Relaxed surfaces of Y3SiH4 (P4/mmm)

Miller indices refer to the conventional cell with roughly a = 3.6 Å, c = 8.5 Å. A slab's termination, or an adsorbate's site, needn't be the most stable one. Unless it was free, the lattice is the bulk crystal's, which may come from another functional.

A (102) slab (16 H, 4 Si and 12 Y atoms), relaxed in r2SCAN:
32
Lattice="3.6579 0 0 0 11.1957 0 0 0 25.2892" pbc="T T F"
H 1.829 5.416 7.581
H 0 8.568 7.799
Y 1.829 3.137 8.264
Si 0 0.919 8.373
Y 0 6.441 8.595
Y 1.829 9.742 8.675
H 0 4.25 8.987
H 1.829 7.484 9.267
H 1.829 3.057 10.416
H 0 6.236 10.729
Y 1.829 0.903 10.997
Si 0 9.652 11.17
Y 0 4.046 11.272
Y 1.829 7.227 11.553
H 0 1.864 11.817
H 1.829 5.046 12.092
H 1.829 0.614 13.198
H 0 3.795 13.473
Y 1.829 9.629 13.736
Y 0 1.613 14.017
Si 0 7.203 14.119
Y 1.829 4.756 14.292
H 0 10.619 14.56
H 1.829 2.603 14.873
H 1.829 9.372 16.022
H 0 1.41 16.302
Y 1.829 7.114 16.614
Y 0 10.414 16.694
Si 0 4.74 16.917
Y 1.829 2.523 17.026
H 0 8.288 17.49
H 1.829 0.244 17.708

A (101) slab (32 H, 8 Si and 24 Y atoms), relaxed in r2SCAN:
64
Lattice="7.3158 0 0 0 9.2305 0 0 0 28.7336" pbc="T T F"
H 3.658 0.284 7.965
H 0 0.194 8.084
Si 0 3.514 8.41
Y 1.826 1.461 8.684
Y 5.49 1.461 8.684
H 1.892 6.619 8.814
H 5.424 6.619 8.814
Y 0 7.666 9.456
Y 3.658 7.781 9.497
H 1.794 8.891 9.875
H 5.522 8.891 9.875
Y 1.856 4.763 10.089
Y 5.46 4.763 10.089
H 3.658 5.899 10.537
H 0 5.846 10.614
Si 3.658 2.433 10.832
Si 0 2.484 10.765
H 0 8.257 11.546
H 3.658 8.262 11.588
Y 1.83 0.201 12.047
Y 5.485 0.201 12.047
H 1.827 5.159 12.241
H 5.489 5.159 12.241
Y 0 6.375 12.759
Y 3.658 6.359 12.759
Y 1.833 3.208 13.282
Y 5.482 3.208 13.282
H 1.831 7.549 13.274
H 5.485 7.549 13.274
H 0 4.399 13.81
H 3.658 4.394 13.81
Si 0 1 14.337
Si 3.658 0.983 14.397
H 0 6.819 14.923
H 3.658 6.814 14.923
H 1.827 3.664 15.46
H 5.489 3.664 15.46
Y 1.824 8.005 15.451
Y 5.491 8.005 15.451
Y 3.658 4.838 15.974
Y 0 4.854 15.974
H 1.831 6.054 16.493
H 5.485 6.054 16.493
Y 1.828 1.782 16.687
Y 5.488 1.782 16.687
H 0 2.951 17.145
H 3.658 2.956 17.188
Si 0 8.78 17.901
Si 3.658 8.729 17.969
H 3.658 5.367 18.119
H 0 5.315 18.197
Y 1.802 6.451 18.645
Y 5.513 6.451 18.645
H 1.864 2.322 18.859
H 5.452 2.322 18.859
Y 0 3.432 19.237
Y 3.658 3.547 19.277
H 1.766 4.595 19.92
H 5.55 4.595 19.92
Y 1.832 0.522 20.049
Y 5.484 0.522 20.049
Si 3.658 7.699 20.324
H 3.658 1.789 20.649
H 0 1.699 20.768

A (103) slab (40 H, 10 Si and 30 Y atoms), relaxed in r2SCAN:
80
Lattice="7.3158 0 0 0 13.8652 0 0 0 26.479" pbc="T T F"
H 1.818 7.448 7.677
H 5.498 7.448 7.677
Si 0 3.091 7.943
Y 1.784 5.159 7.916
Y 5.531 5.159 7.916
H 0 10.378 8.511
H 3.658 10.356 8.502
H 3.658 5.915 8.794
H 0 6.004 8.823
Y 3.658 8.141 8.876
Y 0 8.17 8.896
Y 1.84 11.295 9.613
Y 5.475 11.295 9.613
H 1.836 9.004 9.769
H 5.479 9.004 9.769
H 1.872 4.374 9.934
H 5.444 4.374 9.934
Si 3.658 13.625 9.9
Y 1.814 2.01 9.959
Y 5.502 2.01 9.959
Si 0 13.561 9.97
Y 0 5.134 10.895
Y 3.658 5.178 10.921
H 0 7.448 10.917
H 3.658 7.457 10.911
H 3.658 2.935 11.024
H 0 2.908 11.105
Y 1.828 8.239 11.921
Y 5.488 8.239 11.921
H 1.814 5.977 11.969
H 5.501 5.977 11.969
Si 0 10.682 12.07
Si 3.658 10.687 12.055
H 1.821 1.5 12.22
H 5.494 1.5 12.22
Y 1.841 13.115 12.397
Y 5.475 13.115 12.397
H 0 4.517 13.057
H 3.658 4.521 13.06
Y 3.658 2.285 13.224
Y 0 2.285 13.255
H 0 0.049 13.419
H 3.658 0.053 13.422
Y 1.817 5.32 14.082
Y 5.498 5.32 14.082
H 1.836 3.071 14.259
H 5.479 3.071 14.259
Si 0 7.748 14.424
Si 3.658 7.753 14.409
H 1.843 12.458 14.51
H 5.472 12.458 14.51
Y 1.83 10.197 14.558
Y 5.486 10.197 14.558
H 3.658 1.662 15.374
H 0 1.635 15.455
H 0 10.978 15.568
H 3.658 10.988 15.562
Y 0 13.257 15.558
Y 3.658 13.301 15.584
H 1.786 0.196 16.545
H 5.53 0.196 16.545
Y 1.844 2.561 16.52
Y 5.472 2.561 16.52
Si 3.658 4.874 16.509
Si 0 4.81 16.579
H 1.821 9.431 16.71
H 5.494 9.431 16.71
Y 1.817 7.141 16.866
Y 5.498 7.141 16.866
Y 0 10.294 17.604
Y 3.658 10.265 17.583
H 3.658 12.431 17.656
H 0 12.52 17.685
H 0 8.08 17.977
H 3.658 8.057 17.968
Si 3.658 1.479 18.536
Y 1.874 13.276 18.563
Y 5.442 13.276 18.563
H 1.84 10.987 18.802
H 5.476 10.987 18.802

A (100) slab (12 H, 3 Si and 9 Y atoms), relaxed in r2SCAN:
24
Lattice="3.6579 0 0 0 8.4748 0 0 0 26.2736" pbc="T T F"
H 0 6.999 7.65
Y 1.829 5.571 7.99
H 1.829 1.061 9.371
Si 0 4.122 9.474
H 1.829 7.053 9.526
Y 0 8.323 9.568
Y 1.829 2.513 11.131
H 0 1.238 11.256
Y 1.829 5.84 11.431
H 0 7.136 11.364
H 1.829 1.304 13.049
Y 0 0 13.137
Si 0 4.237 13.137
H 1.829 7.171 13.225
Y 1.829 2.635 14.843
H 0 1.339 14.909
H 0 7.237 15.018
Y 1.829 5.962 15.143
Y 0 0.152 16.706
H 1.829 1.422 16.748
Si 0 4.353 16.8
H 1.829 7.414 16.903
Y 1.829 2.904 18.284
H 0 1.476 18.623
